Relaxed structures: MgCdAgInS4

Shear strain was applied to MgCdAgInS4 between [001] and [010]. The strain is the decrease of the right angle between them, in hundredths of a radian. Indices refer to the conventional cell of the ordered crystal (Cm). Only the atoms relaxed in the strained cells.

MgCdAgInS4 (Cm), relaxed in WC (Quantum ESPRESSO):
{"group": "Cm", "cell": {"a": 14.85, "b": 4.082, "c": 7.046, "beta": 117.21}, "sites": [["Ag", "2a", 0.4965, 0.5, 0.0053], ["Cd", "2a", 0.2317, 0, 0.572], ["In", "2a", 0.4781, 0, 0.5156], ["Mg", "2a", 0.238, 0.5, 0.0888], ["S", "2a", 0.1678, 0.5, 0.6933], ["S", "2a", 0.1842, 0, 0.1859], ["S", "2a", 0.4208, 0, 0.787], ["S", "2a", 0.4279, 0.5, 0.2796]]}

MgCdAgInS4 (Cm), relaxed in TPSS (VASP):
{"group": "Cm", "cell": {"a": 15.091, "b": 4.14, "c": 7.179, "beta": 117.64}, "sites": [["Ag", "2a", 0.4987, 0.5, 0.0058], ["Cd", "2a", 0.2306, 0, 0.5727], ["In", "2a", 0.4764, 0, 0.5138], ["Mg", "2a", 0.2375, 0.5, 0.0886], ["S", "2a", 0.1667, 0.5, 0.6951], ["S", "2a", 0.1877, 0, 0.189], ["S", "2a", 0.4205, 0, 0.7829], ["S", "2a", 0.4269, 0.5, 0.2796]]}

MgCdAgInS4 (Cm), +1.8% shear strain between [001] and [010], relaxed in r2SCAN (VASP):
8
Lattice="0.0371 4.0976 0.0001 -7.1103 -0.0637 -0.0132 3.4292 -2.018 6.6682" pbc="T T T"
Ag -7.006 4.027 0.009
In -3.271 2.017 0.289
S -4.603 -0.021 0.969
S -0.978 2.052 1.065
Mg -4.676 -0.04 3.482
Cd -1.175 2.044 3.58
S -3.604 2.001 4.171
S 0.124 -0.013 4.441

MgCdAgInS4 (Cm), +1.8% shear strain between [001] and [010], relaxed in PBEsol (VASP):
8
Lattice="0.0367 4.0807 0 -7.0442 -0.0634 0.0004 3.3847 -2.0097 6.6028" pbc="T T T"
Ag -6.985 -0.067 0.049
In -3.246 2.008 0.287
S -4.586 -0.022 0.955
S -0.945 2.047 1.042
Mg -4.631 -0.04 3.462
Cd -1.171 2.033 3.539
S -3.565 1.993 4.177
S 0.101 -0.016 4.384

MgCdAgInS4 (Cm), +3.6% shear strain between [001] and [010], relaxed in r2SCAN (VASP):
8
Lattice="0.0741 4.0976 0.0001 -7.1103 -0.1273 -0.0132 3.4106 -1.9873 6.6682" pbc="T T T"
Ag -6.972 3.955 0.008
In -3.254 1.985 0.29
S -4.604 -0.042 0.97
S -0.96 2.055 1.065
Mg -4.675 -0.081 3.483
Cd -1.156 2.04 3.58
S -3.584 1.952 4.17
S 0.125 -0.026 4.441

MgCdAgInS4 (Cm), +3.6% shear strain between [001] and [010], relaxed in PBEsol (VASP):
8
Lattice="0.0734 4.0807 0 -7.0442 -0.1268 0.0004 3.3663 -1.9791 6.6028" pbc="T T T"
Ag -6.987 -0.134 0.047
In -3.229 1.976 0.289
S -4.588 -0.043 0.956
S -0.928 2.053 1.042
Mg -4.63 -0.081 3.463
Cd -1.15 2.026 3.539
S -3.544 1.945 4.175
S 0.102 -0.032 4.385

MgCdAgInS4 (Cm), +5.4% shear strain between [001] and [010], relaxed in r2SCAN (VASP):
8
Lattice="0.1112 4.0976 0.0002 -7.1103 -0.191 -0.0132 3.3921 -1.9565 6.6681" pbc="T T T"
Ag -6.938 3.883 0.006
In -3.237 1.952 0.292
S -4.607 -0.064 0.97
S -0.943 2.058 1.065
Mg -4.674 -0.122 3.483
Cd -1.135 2.038 3.581
S -3.562 1.904 4.168
S 0.127 -0.037 4.443

MgCdAgInS4 (Cm), +5.4% shear strain between [001] and [010], relaxed in PBEsol (VASP):
8
Lattice="0.1102 4.0807 0 -7.0442 -0.1902 0.0004 3.348 -1.9485 6.6028" pbc="T T T"
Ag -6.992 -0.198 0.044
In -3.212 1.942 0.291
S -4.591 -0.065 0.956
S -0.911 2.061 1.042
Mg -4.629 -0.123 3.463
Cd -1.128 2.019 3.539
S -3.522 1.895 4.173
S 0.105 -0.048 4.387

MgCdAgInS4 (Cm), +5.4% shear strain between [001] and [010], relaxed in WC (Quantum ESPRESSO):
8
Lattice="0.1102 4.0816 -0.0001 -7.0458 -0.1903 0.0048 3.3446 -1.9489 6.6016" pbc="T T T"
Ag -6.885 3.879 0.045
In -3.212 1.942 0.296
S -4.592 -0.065 0.956
S -0.911 2.059 1.047
Mg -4.636 -0.121 3.464
Cd -1.128 2.022 3.545
S -3.526 1.897 4.169
S 0.103 -0.046 4.391

MgCdAgInS4 (Cm), +5.4% shear strain between [001] and [010], relaxed in TPSS (VASP):
8
Lattice="0.1123 4.1396 0.0003 -7.1782 -0.193 -0.0172 3.4282 -1.9766 6.6938" pbc="T T T"
Ag -7.024 3.936 -0.007
In -3.272 1.969 0.313
S -4.667 -0.067 0.968
S -0.95 2.087 1.062
Mg -4.711 -0.124 3.499
Cd -1.127 2.051 3.6
S -3.583 1.923 4.162
S 0.138 -0.043 4.462
